Relaxed structures from a DFT study of N on O's site next to a vacancy of O in ZnO (P63mc)

They can include metastable forms, forms that only their symmetry keeps from distorting, and reference structures, such as a clean host or a free molecule. Many lattices were held, and may come from another functional. Learned potentials proposed many of the starting structures, and made any amorphous part.

A supercell with the defect (1 N, 68 O and 70 Zn atoms, charge +1), relaxed in r2SCAN:
139
Lattice="0 11.2078 -5.2115 8.0885 -8.4059 -5.2115 -8.0885 -8.4059 -5.2115" pbc="T T T"
O -0.027 -3.716 -13.653
O 0.002 -9.376 -13.646
Zn 1.598 -4.669 -13.063
Zn 0.003 -7.495 -13.022
Zn -1.61 -4.673 -13.022
Zn -3.24 -1.872 -13
Zn -0.006 -1.867 -13.017
Zn 3.238 -1.88 -13.027
O -1.622 -10.277 -11.055
O -3.221 -7.483 -11.063
O 1.613 -4.673 -11.072
O -4.867 0.913 -11.053
O 4.872 0.951 -11.07
O -0.036 -13.031 -10.995
O 1.613 -10.293 -11.044
O -0.002 -7.494 -11.046
O 3.229 -7.483 -11.041
O -1.623 -4.681 -11.047
O -3.243 -1.881 -11.031
O -0.007 -1.866 -11.041
O 3.241 -1.864 -11.05
O -1.624 0.949 -11.004
O 1.614 0.95 -11.014
Zn 3.224 -3.739 -10.451
Zn 0.031 -14.959 -10.444
Zn 1.645 -12.151 -10.368
Zn -1.667 -12.114 -10.353
Zn -0.002 -9.352 -10.408
Zn -1.607 -6.544 -10.426
Zn 1.603 -6.535 -10.444
Zn -3.232 -3.75 -10.417
Zn -0.001 -3.742 -10.445
Zn -4.853 -0.934 -10.414
Zn -1.628 -0.939 -10.43
Zn 1.616 -0.941 -10.446
Zn 4.853 -0.921 -10.445
Zn 6.504 1.847 -10.391
Zn -6.491 1.921 -10.417
Zn -3.277 1.889 -10.439
Zn -0.007 1.875 -10.378
Zn 3.254 1.884 -10.448
O -4.827 -6.54 -8.507
O 1.601 -6.528 -8.459
O 4.854 -6.529 -8.459
O -0.001 -3.741 -8.466
O 3.241 -3.749 -8.468
O 6.457 -3.742 -8.452
O 1.621 -0.957 -8.462
O 4.84 -0.923 -8.468
O -3.256 1.879 -8.452
O 3.26 1.884 -8.467
O -1.626 4.685 -8.451
O 1.63 4.684 -8.46
O -1.631 -12.121 -8.396
O 1.619 -12.127 -8.406
O -3.237 -9.336 -8.435
O 0.001 -9.338 -8.43
O 3.244 -9.336 -8.435
O -1.602 -6.534 -8.449
O -3.245 -3.753 -8.441
O -6.455 -3.749 -8.448
O -1.625 -0.955 -8.447
O -4.838 -0.932 -8.437
O -6.482 1.846 -8.422
O 0 1.871 -8.356
O 6.483 1.861 -8.432
O -4.853 4.674 -8.428
O 4.852 4.673 -8.418
Zn -1.676 0.904 -7.888
Zn 1.678 0.903 -7.905
Zn 0 3.802 -7.867
Zn -4.839 -10.306 -7.808
Zn -1.615 -10.252 -7.774
Zn 1.612 -10.259 -7.785
Zn 4.838 -10.321 -7.831
Zn -3.199 -7.462 -7.814
Zn -0.002 -7.472 -7.802
Zn 3.183 -7.463 -7.832
Zn -4.839 -4.704 -7.792
Zn -1.61 -4.666 -7.825
Zn 1.611 -4.658 -7.833
Zn 4.833 -4.663 -7.794
Zn -3.238 -1.893 -7.814
Zn -0.001 -1.886 -7.843
Zn 3.241 -1.886 -7.837
Zn -6.436 -1.838 -7.803
Zn 6.433 -1.825 -7.815
Zn -4.864 0.94 -7.813
Zn 4.864 0.939 -7.821
Zn -3.244 3.746 -7.832
Zn 3.233 3.743 -7.822
Zn 1.62 6.547 -7.811
Zn -1.605 6.55 -7.814
Zn -6.163 -7.657 -7.669
Zn 6.129 -7.686 -7.658
N -6.506 -7.464 -5.851
O 3.239 -7.456 -5.859
O 1.619 -4.663 -5.857
O 0.002 -1.87 -5.864
O 3.257 -1.874 -5.864
O -1.636 0.921 -5.85
O 1.649 0.919 -5.88
O -3.233 -7.452 -5.843
O 0.002 -7.477 -5.817
O 6.422 -7.465 -5.803
O -4.843 -4.652 -5.83
O -1.605 -4.662 -5.849
O 4.848 -4.663 -5.832
O -3.236 -1.866 -5.833
O -3.233 3.728 -5.845
O 3.232 3.733 -5.849
O 0 3.755 -5.84
O -1.619 6.533 -5.838
O 1.62 6.527 -5.836
O -0.006 9.304 -5.84
Zn 0.01 1.858 -5.737
Zn 1.631 -0.957 -5.266
Zn 3.263 1.869 -5.251
Zn -4.921 -6.557 -5.213
Zn -1.628 -6.526 -5.224
Zn 1.619 -6.524 -5.229
Zn 4.82 -6.508 -5.159
Zn -3.225 -3.744 -5.22
Zn 0.006 -3.735 -5.218
Zn 3.224 -3.729 -5.213
Zn -1.609 -0.958 -5.235
Zn -4.859 -0.945 -5.209
Zn 4.853 -0.931 -5.199
Zn -3.255 1.87 -5.234
Zn -1.64 4.676 -5.227
Zn 1.638 4.673 -5.22
Zn 0.004 7.456 -5.204
O -1.596 -0.952 -3.251
O 1.636 -0.965 -3.307
O -3.23 -3.752 -3.241
O 0.008 -3.732 -3.242
O 3.24 -3.75 -3.241
Zn 0.04 -1.874 -2.591
Zn 0.002 4.141 -2.427
